Relaxed surfaces of Ni2Te (R3m)

Miller indices refer to the conventional cell with roughly a = 4.0 Å, c = 33.0 Å. A slab's termination, or an adsorbate's site, needn't be the most stable one. Unless it was free, the lattice is the bulk crystal's, which may come from another functional.

A (0001) slab (6 Ni and 3 Te atoms), relaxed in r2SCAN with the first 3 atoms held:
9
Lattice="3.9758 0 0 -1.9879 3.4431 0 0 0 22.0559" pbc="T T F"
Ni 0 0 9.633
Ni 0 2.295 10.536
Te 1.988 1.148 11.564
Te 0 0 7.138
Ni 0 2.295 8.101
Ni 1.988 1.148 8.956
Ni 0 2.295 13.114
Ni 1.988 1.148 14.069
Te 0 0 14.928
